Relaxed point defects in La4Y2O6P3Cu3 (Cmc21)

Each is one defect in a periodic cell, named by the atoms that it adds and removes. Nearby atoms may have rearranged, and its site needn't be the most stable one. Unless it was free, the lattice is the bulk crystal's, which may come from another functional.

Y in place of one P atom (Cu18La24O36P17Y13, charge +4), loosely relaxed in r2SCAN:
108
Lattice="5.9707 10.3412 0 5.9707 -10.3412 0 0 0 -14.8835" pbc="T T T"
O 3.901 4.662 -13.958
O 5.969 -5.672 -13.87
O 3.897 -2.43 -13.892
O 8.011 -2.338 -13.885
O 9.895 1.1 -13.897
O 6.091 1.311 -13.934
O 8.06 4.544 -13.889
O 5.926 8.088 -13.918
Y 4.264 2.522 -13.595
Y 8.053 2.329 -13.467
Y 3.992 -4.624 -13.382
Y 7.953 -4.574 -13.41
Y 1.985 -1.396 -13.41
La 5.982 -1.173 -13.376
Y 9.944 -1.178 -13.418
La 5.838 -7.964 -13.307
La 5.973 5.763 -13.34
O 3.141 0.585 -13.235
Y 3.729 0.545 -11.287
Cu 6.321 1.28 -11.257
Cu 7.958 -2.368 -11.22
P 11.83 -0.162 -11.194
Cu 9.923 1.128 -11.177
Cu 7.947 4.55 -11.209
Cu 3.954 4.55 -11.202
Cu 5.942 7.946 -11.164
Cu 5.962 -5.743 -11.15
P 9.912 -3.498 -11.107
P 5.932 -3.447 -11.124
Cu 3.944 -2.263 -11.117
P 7.997 -0.1 -11.122
P 2.011 3.444 -11.127
P 5.912 3.429 -11.145
P 9.925 3.438 -11.11
P 7.961 6.87 -11.124
Cu 1.348 1.367 -10.966
La 5.968 5.729 -8.853
La 3.936 -4.6 -8.845
La 7.947 -4.569 -8.845
La 1.928 -1.231 -8.758
La 5.991 -1.216 -8.8
La 9.901 -1.169 -8.826
La 7.963 2.292 -8.818
La 5.892 -8.024 -8.716
La 3.942 2.464 -8.637
O 5.947 -5.744 -8.177
O 3.957 -2.297 -8.153
O 2.026 1.117 -8.189
O 5.868 1.135 -8.219
O 7.938 4.567 -8.168
O 5.932 8.015 -8.179
O 7.946 -2.311 -8.143
O 9.929 1.137 -8.142
O 3.968 4.657 -8.106
O 5.969 -8.17 -6.373
O 3.866 -4.544 -6.414
O 8.031 -4.53 -6.387
O 5.971 -1.272 -6.401
O 2.051 -1.116 -6.378
O 9.842 -1.105 -6.399
O 8.024 2.325 -6.417
O 5.974 5.642 -6.403
O 3.859 2.404 -6.348
Y 3.975 -2.314 -5.869
Y 7.952 -2.302 -5.855
Y 1.978 1.127 -5.859
Y 9.921 1.132 -5.853
Y 7.944 4.593 -5.878
La 5.953 -5.713 -5.79
La 5.972 1.131 -5.802
Y 3.974 4.669 -5.813
La 5.941 8.018 -5.787
Cu 5.967 -8.053 -3.818
Cu 3.958 -4.592 -3.772
Cu 7.952 -4.575 -3.784
Cu 2.005 -1.15 -3.824
Cu 5.971 -1.163 -3.775
Cu 9.932 -1.135 -3.784
Cu 3.972 2.319 -3.838
Cu 7.977 2.314 -3.783
Cu 5.976 5.743 -3.756
P 7.961 -6.89 -3.685
P 1.999 -3.448 -3.669
P 5.956 -3.438 -3.675
P 9.938 -3.443 -3.684
P 0.003 0.003 -3.695
P 3.984 -0.011 -3.713
P 7.969 -0.001 -3.683
P 9.951 3.438 -3.685
P 5.978 3.459 -3.694
La 2.042 1.123 -1.662
La 3.957 4.655 -1.553
La 5.977 -5.74 -1.479
La 3.965 -2.315 -1.484
La 7.959 -2.302 -1.499
La 9.988 1.132 -1.502
La 6.011 1.173 -1.537
La 7.982 4.599 -1.496
La 5.959 8.071 -1.495
O 4.005 -4.612 -0.764
O 7.925 -4.583 -0.769
O 5.958 -1.135 -0.803
O 9.934 -1.148 -0.766
O 3.955 2.324 -0.818
O 8.026 2.296 -0.811
O 5.984 5.755 -0.819
O 6.128 -8.123 -0.698
O 1.968 -1.074 -0.708

Y in place of one P atom (Cu18La24O36P17Y13, charge -2, atomic moments summing to 1.4 μB), relaxed in r2SCAN:
108
Lattice="5.9707 10.3412 0 5.9707 -10.3412 0 0 0 -14.8835" pbc="T T T"
O 2.199 1.1 -13.989
O 5.991 8.1 -13.959
O 5.96 -5.616 -13.861
O 3.922 -2.371 -13.919
O 8.014 -2.36 -13.885
O 9.766 1.111 -13.935
O 5.967 1.266 -13.886
O 3.883 4.55 -13.909
O 8.044 4.548 -13.887
Y 2.031 -1.147 -13.496
Y 3.978 -4.61 -13.353
Y 9.95 -1.13 -13.383
Y 4.008 2.322 -13.401
Y 7.954 2.302 -13.358
Y 7.946 -4.604 -13.349
La 5.97 -1.13 -13.276
La 5.964 5.722 -13.328
La 5.973 -8.142 -13.214
Cu 5.934 -5.713 -11.201
P 9.824 -3.475 -11.158
Cu 3.933 -2.267 -11.189
Cu 7.917 -2.283 -11.192
Cu 5.956 1.186 -11.183
Cu 9.892 1.16 -11.183
Cu 2.226 1.367 -11.202
Cu 3.961 4.598 -11.192
Cu 7.954 4.601 -11.201
P 7.955 -6.786 -11.118
P 1.999 -3.422 -11.135
P 5.923 -3.431 -11.111
P 3.973 0.016 -11.112
P 7.923 0.02 -11.115
P 5.948 3.467 -11.131
P 9.91 3.481 -11.121
Cu 5.881 7.598 -11.082
Y 0.236 -0.256 -10.996
La 5.975 -8.123 -8.911
La 3.965 -4.603 -8.878
La 7.956 -4.587 -8.873
La 5.975 -1.148 -8.876
La 9.972 -1.122 -8.892
La 7.982 2.304 -8.875
La 2.018 -1.131 -8.756
La 3.957 2.322 -8.848
La 5.97 5.703 -8.8
O 5.958 -5.703 -8.173
O 5.96 1.167 -8.182
O 4.021 -2.323 -8.116
O 7.926 -2.307 -8.146
O 9.87 1.201 -8.092
O 3.967 4.61 -8.126
O 7.957 4.598 -8.134
O 5.983 7.928 -8.053
O 2.078 1.2 -8.035
O 5.967 -8.155 -6.37
O 3.88 -4.558 -6.379
O 8.051 -4.542 -6.379
O 5.978 -1.237 -6.386
O 2.113 -1.102 -6.352
O 9.848 -1.095 -6.381
O 8.025 2.367 -6.362
O 3.923 2.382 -6.342
O 5.969 5.591 -6.348
Y 4.005 -2.311 -5.874
Y 7.959 -2.291 -5.906
Y 9.945 1.153 -5.89
Y 3.974 4.603 -5.866
Y 7.959 4.59 -5.868
La 5.964 -5.758 -5.839
Y 1.993 1.171 -5.849
La 5.972 1.161 -5.818
La 5.958 8.043 -5.784
Cu 5.963 -8.053 -3.761
Cu 3.97 -4.595 -3.778
Cu 7.961 -4.583 -3.786
Cu 5.975 -1.16 -3.767
Cu 2.009 -1.14 -3.78
Cu 9.929 -1.134 -3.769
Cu 3.967 2.315 -3.784
Cu 7.975 2.307 -3.777
Cu 5.967 5.734 -3.76
P 5.971 -10.334 -3.662
P 7.959 -6.893 -3.666
P 2.001 -3.456 -3.665
P 5.97 -3.445 -3.676
P 9.936 -3.45 -3.665
P 3.984 -0.002 -3.664
P 7.965 -0.003 -3.663
P 9.949 3.441 -3.658
P 5.976 3.453 -3.653
La 3.991 -2.325 -1.479
La 2.008 1.166 -1.473
La 5.976 1.176 -1.466
La 3.959 4.598 -1.477
La 7.967 4.589 -1.465
La 5.965 8.063 -1.471
La 5.968 -5.747 -1.412
La 7.957 -2.305 -1.444
La 9.931 1.147 -1.441
O 5.969 -8.052 -0.752
O 2.016 -1.161 -0.829
O 9.936 -1.159 -0.765
O 5.968 -1.134 -0.775
O 4.019 2.33 -0.786
O 7.938 2.32 -0.759
O 5.963 5.733 -0.805
O 3.977 -4.616 -0.748
O 7.95 -4.598 -0.748

Y in place of one P atom (Cu18La24O36P17Y13, charge -4), loosely relaxed in r2SCAN:
108
Lattice="5.9707 10.3412 0 5.9707 -10.3412 0 0 0 -14.8835" pbc="T T T"
O 3.822 -2.526 -14.022
O 6.093 1.379 -14.015
O 5.975 -5.632 -13.9
O 8.123 -2.386 -13.905
O 9.854 1.096 -13.884
O 1.943 1.172 -13.9
O 3.883 4.599 -13.86
O 8.03 4.559 -13.914
O 5.925 8.136 -13.867
Y 3.977 -4.663 -13.443
Y 7.956 -4.587 -13.355
Y 2.079 -1.111 -13.378
La 5.892 -1.102 -13.354
Y 9.946 -1.144 -13.354
Y 3.994 2.172 -13.353
Y 8.002 2.335 -13.422
La 5.967 -8.037 -13.275
La 5.942 5.764 -13.279
Cu 3.868 -2.741 -11.27
Cu 6.236 1.421 -11.252
Cu 5.949 -5.711 -11.179
Cu 7.91 -2.258 -11.202
Cu 2.03 1.127 -11.169
Cu 9.913 1.165 -11.203
Cu 3.92 4.619 -11.212
Cu 7.947 4.615 -11.184
Cu 5.905 8.086 -11.185
P 7.929 -6.868 -11.116
P 5.95 -3.413 -11.112
P 9.887 -3.411 -11.1
P 7.936 0.019 -11.117
P 11.908 0.018 -11.109
P 9.912 3.484 -11.146
P 5.945 3.558 -11.086
P 7.829 6.882 -11.067
Y 4.399 -0.291 -10.912
La 4 2.204 -8.952
La 5.98 -8.065 -8.878
La 7.966 -4.602 -8.872
La 2.084 -1.122 -8.912
La 9.926 -1.126 -8.872
La 7.963 2.322 -8.856
La 5.942 5.726 -8.859
La 3.942 -4.576 -8.841
La 5.956 -1.153 -8.749
O 5.949 -5.743 -8.175
O 5.896 8.025 -8.162
O 8.019 -2.338 -8.089
O 1.897 1.202 -8.106
O 9.952 1.174 -8.145
O 3.959 4.641 -8.132
O 7.951 4.606 -8.113
O 3.987 -2.418 -8.003
O 6.092 1.237 -8.028
O 5.945 -8.13 -6.373
O 8.028 -4.568 -6.367
O 2.071 -1.098 -6.379
O 9.859 -1.066 -6.377
O 3.875 2.356 -6.373
O 5.971 5.626 -6.371
O 3.884 -4.595 -6.327
O 5.998 -1.285 -6.338
O 8.1 2.381 -6.345
Y 7.979 -2.31 -5.867
Y 1.989 1.152 -5.911
Y 9.953 1.172 -5.881
Y 3.971 4.584 -5.912
Y 7.958 4.592 -5.865
La 5.956 -5.755 -5.814
Y 3.971 -2.301 -5.84
La 5.961 1.162 -5.786
La 5.97 8.053 -5.844
Cu 5.978 -8.059 -3.752
Cu 3.964 -4.584 -3.771
Cu 7.977 -4.592 -3.784
Cu 1.994 -1.134 -3.771
Cu 9.941 -1.136 -3.784
Cu 3.956 2.311 -3.776
Cu 7.969 2.307 -3.763
Cu 5.96 5.74 -3.78
P 1.988 -3.444 -3.672
P 5.977 -3.446 -3.664
P 9.946 -3.449 -3.686
Cu 5.975 -1.162 -3.743
P 0.003 0.005 -3.675
P 3.971 -0.006 -3.66
P 7.971 -0.006 -3.662
P 1.996 3.441 -3.664
P 9.953 3.437 -3.662
P 5.962 3.457 -3.665
La 5.974 -5.743 -1.473
La 9.949 1.151 -1.466
La 7.965 4.593 -1.492
La 3.96 -2.27 -1.447
La 7.999 -2.316 -1.445
La 2.029 1.132 -1.418
La 5.933 1.157 -1.442
La 3.962 4.6 -1.422
La 5.956 8.063 -1.431
O 5.951 -8.033 -0.785
O 3.985 -4.674 -0.817
O 7.947 -4.612 -0.75
O 1.913 -1.17 -0.765
O 6.056 -1.201 -0.812
O 8.024 2.332 -0.806
O 3.962 2.369 -0.754
O 5.972 5.749 -0.781
O 9.96 -1.125 -0.748

Y in place of one P atom (Cu18La24O36P17Y13, charge +3, atomic moments summing to 0.6 μB), loosely relaxed in r2SCAN:
108
Lattice="5.9707 10.3412 0 5.9707 -10.3412 0 0 0 -14.8835" pbc="T T T"
O 3.901 4.677 -13.964
O 5.972 -5.692 -13.871
O 3.908 -2.442 -13.912
O 8.034 -2.352 -13.894
O 9.895 1.103 -13.888
O 6.046 1.297 -13.898
O 8.056 4.536 -13.896
O 5.919 8.098 -13.924
Y 4.208 2.54 -13.569
Y 8.042 2.324 -13.457
Y 3.995 -4.645 -13.388
Y 7.951 -4.59 -13.398
Y 1.98 -1.394 -13.415
La 6.021 -1.217 -13.389
Y 9.955 -1.171 -13.404
La 5.893 -8.01 -13.263
O 2.979 0.653 -13.327
La 5.976 5.772 -13.327
Y 3.861 0.422 -11.418
Cu 5.968 -5.759 -11.153
Cu 7.962 -2.372 -11.209
Cu 3.962 -2.326 -11.204
P 11.875 -0.111 -11.175
Cu 9.915 1.123 -11.177
Cu 6.366 1.319 -11.248
Cu 3.96 4.586 -11.182
Cu 7.949 4.554 -11.211
Cu 5.96 7.983 -11.154
P 5.951 -3.473 -11.139
P 9.931 -3.47 -11.104
P 7.998 -0.104 -11.129
P 9.927 3.432 -11.117
P 2.026 3.459 -11.149
P 5.915 3.451 -11.148
P 7.962 6.865 -11.135
Cu 1.508 1.346 -10.89
La 3.935 -4.583 -8.857
La 7.951 -4.578 -8.851
La 5.963 5.728 -8.858
La 5.977 -1.207 -8.811
La 9.92 -1.166 -8.828
La 1.974 -1.147 -8.785
La 7.947 2.306 -8.81
La 5.866 -8.023 -8.722
La 3.9 2.372 -8.687
O 5.941 -5.732 -8.179
O 3.961 -2.294 -8.157
O 7.946 -2.306 -8.15
O 5.901 1.14 -8.206
O 7.944 4.58 -8.165
O 5.949 8.03 -8.189
O 9.901 1.133 -8.136
O 1.891 1.19 -8.076
O 3.96 4.633 -8.133
O 3.861 -4.54 -6.412
O 8.034 -4.534 -6.389
O 5.965 -1.267 -6.402
O 2.072 -1.095 -6.371
O 9.845 -1.109 -6.394
O 8.02 2.344 -6.402
O 5.967 5.644 -6.407
O 5.898 -8.13 -6.339
O 3.858 2.375 -6.348
Y 3.972 -2.308 -5.876
Y 7.948 -2.301 -5.87
Y 3.971 4.641 -5.854
Y 7.941 4.602 -5.881
La 5.943 -5.71 -5.795
La 5.962 1.138 -5.809
Y 9.902 1.136 -5.85
Y 1.939 1.156 -5.838
La 5.958 8.033 -5.812
Cu 5.954 -8.049 -3.804
Cu 3.957 -4.59 -3.765
Cu 7.955 -4.579 -3.795
Cu 5.971 -1.164 -3.773
Cu 2.006 -1.145 -3.818
Cu 9.932 -1.133 -3.792
Cu 3.966 2.317 -3.825
Cu 7.969 2.314 -3.775
Cu 5.971 5.743 -3.771
P 5.971 -10.336 -3.683
P 7.955 -6.893 -3.681
P 1.995 -3.448 -3.678
P 5.958 -3.441 -3.672
P 9.939 -3.443 -3.692
P 3.986 -0.011 -3.684
P 7.965 0.001 -3.681
P 9.942 3.442 -3.66
P 5.971 3.459 -3.687
La 2.052 1.119 -1.616
La 3.953 4.659 -1.553
La 5.987 -5.765 -1.465
La 3.96 -2.329 -1.487
La 7.971 -2.302 -1.509
La 9.98 1.132 -1.485
La 6.002 1.162 -1.516
La 7.978 4.603 -1.493
La 5.961 8.062 -1.499
O 4.011 -4.631 -0.767
O 7.919 -4.581 -0.767
O 5.967 -1.151 -0.809
O 9.939 -1.145 -0.762
O 3.966 2.344 -0.81
O 8.004 2.29 -0.797
O 5.983 5.754 -0.814
O 6.128 -8.144 -0.681
O 1.966 -1.104 -0.73

Y in place of one P atom (Cu18La24O36P17Y13, charge +1, atomic moments summing to 0.6 μB), relaxed in r2SCAN:
108
Lattice="5.9707 10.3412 0 5.9707 -10.3412 0 0 0 -14.8835" pbc="T T T"
O 5.844 8.078 -13.969
O 5.971 -5.673 -13.874
O 8.068 -2.356 -13.896
O 9.898 1.119 -13.857
O 5.993 1.269 -13.875
O 8.073 4.545 -13.877
O 3.895 4.648 -13.931
O 3.86 -2.334 -13.838
O 2.585 0.776 -13.588
Y 1.819 -1.386 -13.521
Y 3.998 -4.638 -13.382
Y 7.958 -4.593 -13.371
Y 9.937 -1.143 -13.379
Y 7.997 2.304 -13.363
Y 4.115 2.498 -13.424
La 6.102 -1.192 -13.33
La 5.966 5.737 -13.296
La 5.995 -8.052 -13.217
Y 3.682 -0.019 -11.681
Cu 5.995 -5.744 -11.177
Cu 4.019 -2.584 -11.189
Cu 8.006 -2.293 -11.177
Cu 9.95 1.147 -11.198
Cu 6.015 1.208 -11.195
P 2.036 3.512 -11.167
P 5.991 3.478 -11.152
Cu 3.999 4.629 -11.155
Cu 7.984 4.593 -11.209
P 5.962 10.308 -11.17
P 3.993 -6.877 -11.12
P 6.042 -3.479 -11.141
P 9.955 -3.425 -11.106
P 7.98 0.017 -11.136
P 7.948 6.907 -11.141
Cu 5.971 8.047 -11.131
Cu 1.727 1.336 -10.813
La 7.974 -4.58 -8.861
La 5.942 -1.146 -8.897
La 9.91 -1.133 -8.862
La 3.963 2.285 -8.879
La 7.968 2.314 -8.865
La 5.967 5.721 -8.87
La 5.905 -8.023 -8.767
La 3.958 -4.592 -8.839
La 1.985 -1.138 -8.787
O 5.959 -5.727 -8.173
O 7.945 -2.289 -8.17
O 5.996 1.169 -8.19
O 3.973 4.619 -8.167
O 7.961 4.602 -8.16
O 5.923 8.037 -8.183
O 3.967 -2.305 -8.147
O 1.9 1.188 -8.081
O 9.931 1.153 -8.143
O 5.916 -8.118 -6.351
O 3.88 -4.544 -6.396
O 8.045 -4.538 -6.396
O 5.958 -1.25 -6.412
O 2.082 -1.091 -6.366
O 9.838 -1.089 -6.393
O 3.884 2.347 -6.39
O 8.053 2.366 -6.399
O 5.969 5.631 -6.404
Y 3.984 -2.297 -5.882
Y 7.94 -2.288 -5.906
Y 1.97 1.171 -5.862
Y 9.921 1.155 -5.863
Y 3.977 4.593 -5.909
Y 7.952 4.6 -5.885
La 5.957 -5.724 -5.795
La 5.968 1.154 -5.831
La 5.954 8.041 -5.823
Cu 5.968 -8.053 -3.76
Cu 3.963 -4.589 -3.758
Cu 7.963 -4.588 -3.799
Cu 5.972 -1.154 -3.766
Cu 2.005 -1.141 -3.795
Cu 9.926 -1.128 -3.804
Cu 3.97 2.307 -3.788
Cu 7.976 2.316 -3.763
Cu 5.965 5.73 -3.795
P 5.974 -10.332 -3.673
P 1.995 -3.454 -3.681
P 9.934 -3.451 -3.7
P 5.965 -3.439 -3.671
P 3.984 -0.006 -3.652
P 7.964 0.009 -3.67
P 1.995 3.437 -3.668
P 5.974 3.452 -3.677
P 9.952 3.443 -3.637
La 3.977 -2.307 -1.468
La 7.974 -2.303 -1.505
La 2.075 1.108 -1.484
La 5.986 1.173 -1.457
La 3.961 4.632 -1.517
La 7.979 4.591 -1.465
La 5.901 8.029 -1.55
La 5.988 -5.76 -1.441
La 9.972 1.152 -1.442
O 7.929 -4.589 -0.758
O 1.912 -1.199 -0.807
O 5.989 -1.158 -0.783
O 9.916 -1.114 -0.763
O 3.981 2.361 -0.76
O 5.989 5.726 -0.799
O 6.119 -8.125 -0.68
O 4.006 -4.583 -0.743
O 7.981 2.289 -0.739

Y in place of one P atom (Cu18La24O36P17Y13, charge -1, atomic moments summing to 0.7 μB), loosely relaxed in r2SCAN:
108
Lattice="5.9707 10.3412 0 5.9707 -10.3412 0 0 0 -14.8835" pbc="T T T"
O 2.168 1.103 -13.982
O 5.983 8.109 -13.961
O 5.96 -5.626 -13.865
O 3.899 -2.359 -13.912
O 8.033 -2.35 -13.878
O 9.822 1.098 -13.862
O 5.972 1.253 -13.885
O 3.874 4.55 -13.913
O 8.049 4.545 -13.882
Y 2.011 -1.153 -13.514
Y 3.975 -4.6 -13.357
Y 7.944 -4.592 -13.358
Y 9.961 -1.159 -13.368
Y 4.022 2.325 -13.43
Y 7.957 2.297 -13.352
La 5.975 -8.074 -13.261
La 5.968 -1.145 -13.291
La 5.964 5.705 -13.343
Cu 5.911 -5.69 -11.199
Cu 3.914 -2.271 -11.186
Cu 7.91 -2.282 -11.186
Cu 9.935 1.135 -11.204
Cu 5.938 1.176 -11.188
Cu 2.274 1.447 -11.248
Cu 3.955 4.592 -11.197
Cu 7.95 4.594 -11.204
P 7.927 -6.741 -11.121
P 9.815 -3.479 -11.15
P 1.979 -3.42 -11.13
P 5.911 -3.417 -11.11
P 3.93 0.007 -11.116
P 7.923 0.023 -11.111
P 5.94 3.462 -11.14
P 9.912 3.472 -11.13
Cu 5.863 7.653 -11.132
Y 0.369 -0.226 -10.913
La 5.969 -8.118 -8.902
La 3.965 -4.606 -8.869
La 7.946 -4.583 -8.864
La 5.985 -1.159 -8.858
La 9.956 -1.118 -8.89
La 7.968 2.303 -8.868
La 3.951 2.317 -8.828
La 5.96 5.697 -8.811
La 2.037 -1.165 -8.692
O 5.955 -5.725 -8.181
O 5.95 1.157 -8.183
O 4.022 -2.319 -8.094
O 7.941 -2.303 -8.143
O 9.865 1.196 -8.114
O 3.957 4.607 -8.125
O 7.955 4.599 -8.14
O 5.974 7.939 -8.084
O 2.081 1.176 -8.032
O 5.966 -8.157 -6.38
O 3.883 -4.561 -6.381
O 8.045 -4.541 -6.384
O 5.984 -1.248 -6.384
O 9.847 -1.092 -6.386
O 8.026 2.366 -6.368
O 5.964 5.594 -6.357
O 2.116 -1.119 -6.334
O 3.922 2.383 -6.34
Y 7.962 -2.291 -5.894
Y 9.946 1.153 -5.898
Y 3.97 4.606 -5.857
Y 7.958 4.591 -5.868
La 5.962 -5.763 -5.838
Y 4.02 -2.324 -5.841
Y 1.99 1.173 -5.84
La 5.976 1.153 -5.811
La 5.942 8.036 -5.786
Cu 5.962 -8.055 -3.753
Cu 3.969 -4.6 -3.775
Cu 7.959 -4.585 -3.791
Cu 5.978 -1.16 -3.763
Cu 2.007 -1.144 -3.782
Cu 9.93 -1.134 -3.769
Cu 3.972 2.313 -3.782
Cu 7.979 2.305 -3.773
Cu 5.967 5.731 -3.761
P 5.97 -10.336 -3.665
P 2 -3.461 -3.666
P 9.935 -3.452 -3.673
P 5.97 -3.446 -3.674
P 3.985 -0.005 -3.666
P 7.969 -0.003 -3.658
P 1.99 3.445 -3.669
P 9.95 3.437 -3.661
P 5.98 3.451 -3.652
La 3.982 -2.32 -1.489
La 7.969 -2.306 -1.453
La 2.011 1.161 -1.485
La 5.982 1.166 -1.469
La 3.953 4.607 -1.487
La 7.981 4.584 -1.464
La 5.953 8.056 -1.488
La 5.961 -5.731 -1.438
La 9.937 1.144 -1.432
O 5.966 -8.041 -0.764
O 2.002 -1.162 -0.826
O 5.971 -1.149 -0.777
O 9.937 -1.149 -0.753
O 4.019 2.328 -0.795
O 5.97 5.731 -0.81
O 3.979 -4.604 -0.744
O 7.942 -4.594 -0.748
O 7.958 2.301 -0.738

Y in place of one P atom (Cu18La24O36P17Y13, charge -3, atomic moments summing to 0.6 μB), loosely relaxed in r2SCAN:
108
Lattice="5.9707 10.3412 0 5.9707 -10.3412 0 0 0 -14.8835" pbc="T T T"
O 2.199 1.101 -14.033
O 5.995 8.047 -14.023
O 5.96 -5.591 -13.87
O 3.911 -2.363 -13.921
O 8.019 -2.354 -13.887
O 9.773 1.116 -13.9
O 5.969 1.262 -13.889
O 3.875 4.54 -13.912
O 8.046 4.544 -13.89
Y 1.987 -1.147 -13.529
Y 3.972 -4.602 -13.352
Y 9.996 -1.14 -13.363
Y 4.001 2.311 -13.403
Y 7.949 -4.594 -13.349
La 5.971 -1.135 -13.278
Y 7.957 2.299 -13.349
La 5.96 5.725 -13.325
La 5.986 -8.128 -13.227
Cu 5.919 -5.7 -11.202
P 9.825 -3.473 -11.172
Cu 3.907 -2.261 -11.2
Cu 7.915 -2.281 -11.188
Cu 9.953 1.122 -11.199
Cu 5.953 1.18 -11.187
Cu 2.271 1.429 -11.152
Cu 3.962 4.598 -11.193
Cu 7.956 4.592 -11.206
P 7.942 -6.752 -11.129
P 1.984 -3.427 -11.138
P 5.91 -3.419 -11.119
P 3.957 0.016 -11.133
P 7.931 0.024 -11.116
P 5.944 3.461 -11.135
P 9.916 3.465 -11.126
Cu 5.872 7.626 -11.062
Y 0.426 -0.284 -10.963
La 6.005 -8.137 -8.917
La 3.947 -4.586 -8.877
La 7.952 -4.582 -8.868
La 5.954 -1.148 -8.874
La 9.998 -1.13 -8.913
La 7.99 2.295 -8.884
La 1.959 -1.104 -8.782
La 3.945 2.305 -8.833
La 5.967 5.709 -8.808
O 5.958 -5.676 -8.172
O 5.971 1.175 -8.179
O 4.03 -2.33 -8.113
O 7.91 -2.314 -8.144
O 9.879 1.191 -8.115
O 3.964 4.602 -8.121
O 7.952 4.586 -8.135
O 2.073 1.246 -7.971
O 5.91 7.897 -8.004
O 5.953 -8.142 -6.353
O 3.87 -4.557 -6.373
O 8.053 -4.544 -6.372
O 5.972 -1.233 -6.38
O 9.828 -1.088 -6.37
O 8.033 2.358 -6.366
O 2.1 -1.102 -6.341
O 3.941 2.381 -6.317
O 5.971 5.568 -6.336
Y 3.989 -2.305 -5.887
Y 7.954 -2.29 -5.915
Y 9.947 1.15 -5.908
Y 3.976 4.599 -5.866
Y 7.957 4.582 -5.873
La 5.958 -5.756 -5.848
Y 1.985 1.169 -5.827
La 5.977 1.161 -5.818
La 5.954 8.042 -5.779
Cu 5.957 -8.049 -3.76
Cu 3.969 -4.593 -3.782
Cu 7.959 -4.583 -3.79
Cu 5.975 -1.161 -3.769
Cu 2.006 -1.142 -3.773
Cu 9.923 -1.133 -3.775
Cu 3.969 2.314 -3.783
Cu 7.98 2.303 -3.769
Cu 5.966 5.728 -3.764
P 5.964 -10.331 -3.655
P 7.957 -6.891 -3.661
P 2 -3.46 -3.66
P 9.933 -3.453 -3.664
P 5.97 -3.444 -3.676
P 3.985 -0.005 -3.662
P 9.947 3.444 -3.653
P 7.963 -0.002 -3.65
P 5.98 3.447 -3.647
La 3.994 -2.319 -1.481
La 2.004 1.16 -1.488
La 5.974 1.176 -1.463
La 3.962 4.597 -1.476
La 7.97 4.581 -1.462
La 5.952 8.052 -1.493
La 5.961 -5.734 -1.414
La 7.969 -2.305 -1.439
La 9.942 1.15 -1.426
O 5.969 -8.029 -0.759
O 7.953 -4.598 -0.751
O 2.014 -1.176 -0.85
O 9.931 -1.151 -0.756
O 5.975 -1.136 -0.776
O 4.023 2.331 -0.796
O 5.967 5.709 -0.816
O 3.968 -4.607 -0.749
O 7.944 2.307 -0.75

Y in place of one Cu atom (Cu17La24O36P18Y13, charge +2), loosely relaxed in r2SCAN:
108
Lattice="5.9707 10.3412 0 5.9707 -10.3412 0 0 0 -14.8835" pbc="T T T"
O 3.866 -2.342 -13.887
O 8.076 -2.349 -13.885
O 2.077 1.081 -13.87
O 9.867 1.078 -13.873
O 5.973 1.242 -13.868
O 3.919 4.546 -13.887
O 8.027 4.545 -13.891
O 5.972 8.142 -13.871
O 5.961 -5.543 -13.478
Y 3.829 -4.521 -13.439
Y 8.112 -4.53 -13.425
Y 1.981 -1.158 -13.368
Y 9.962 -1.162 -13.368
Y 4.001 2.283 -13.358
Y 7.945 2.282 -13.359
La 5.972 -8.194 -13.312
La 5.972 -1.129 -13.292
La 5.974 5.74 -13.294
Y 5.957 -5.664 -11.273
Cu 3.918 -2.269 -11.191
Cu 8.028 -2.275 -11.189
Cu 2.022 1.046 -11.198
Cu 9.925 1.029 -11.196
Cu 5.977 1.153 -11.184
Cu 4.024 4.593 -11.195
Cu 7.942 4.595 -11.196
Cu 5.975 8.028 -11.178
P 2.002 -3.451 -11.112
P 9.946 -3.452 -11.114
P 3.992 0.006 -11.103
P 7.953 -0.004 -11.103
P 2.156 3.316 -11.109
P 9.783 3.288 -11.104
P 5.977 3.424 -11.116
P 5.973 10.309 -11.124
P 5.973 -3.159 -10.963
La 2.005 -1.141 -8.859
La 9.941 -1.145 -8.857
La 5.973 5.713 -8.867
La 5.971 -8.154 -8.833
La 3.9 -4.531 -8.795
La 8.049 -4.534 -8.801
La 5.972 -1.128 -8.805
La 3.988 2.299 -8.848
La 7.958 2.296 -8.844
O 5.972 -5.751 -8.469
O 5.972 1.17 -8.157
O 5.973 8.032 -8.195
O 3.968 -2.28 -8.118
O 7.976 -2.281 -8.119
O 1.997 1.14 -8.146
O 9.948 1.136 -8.144
O 3.989 4.597 -8.144
O 7.957 4.597 -8.142
O 5.972 -8.119 -6.423
O 3.914 -4.556 -6.409
O 8.03 -4.559 -6.409
O 5.973 -1.247 -6.362
O 2.08 -1.09 -6.387
O 9.866 -1.094 -6.387
O 3.885 2.352 -6.383
O 8.061 2.352 -6.381
O 5.973 5.629 -6.4
La 5.972 -5.751 -5.861
Y 3.978 -2.28 -5.854
Y 7.966 -2.282 -5.856
Y 1.994 1.149 -5.873
Y 9.949 1.146 -5.872
Y 3.992 4.591 -5.872
Y 7.952 4.592 -5.869
La 5.972 1.158 -5.786
La 5.972 8.039 -5.814
Cu 5.97 -8.047 -3.764
Cu 3.972 -4.589 -3.785
Cu 7.969 -4.591 -3.784
Cu 5.971 -1.161 -3.768
Cu 1.997 -1.137 -3.778
Cu 9.943 -1.139 -3.777
Cu 3.961 2.311 -3.776
Cu 7.98 2.31 -3.779
Cu 5.97 5.739 -3.763
P 5.973 -10.326 -3.678
P 3.986 -6.894 -3.678
P 7.959 -6.894 -3.677
P 2.002 -3.453 -3.678
P 9.943 -3.455 -3.678
P 5.974 -3.45 -3.68
P 3.975 -0.003 -3.664
P 7.971 -0.004 -3.663
P 5.973 3.454 -3.67
La 5.971 -5.73 -1.507
La 3.968 -2.291 -1.487
La 7.971 -2.293 -1.482
La 2.011 1.144 -1.47
La 9.928 1.142 -1.471
La 5.972 1.161 -1.458
La 3.975 4.576 -1.482
La 7.962 4.577 -1.487
La 5.971 8.061 -1.462
O 5.971 -1.156 -0.773
O 1.99 -1.145 -0.752
O 9.951 -1.149 -0.752
O 5.97 5.741 -0.782
O 5.971 -7.994 -0.741
O 4.014 -4.62 -0.736
O 7.925 -4.626 -0.728
O 3.981 2.291 -0.737
O 7.962 2.293 -0.739
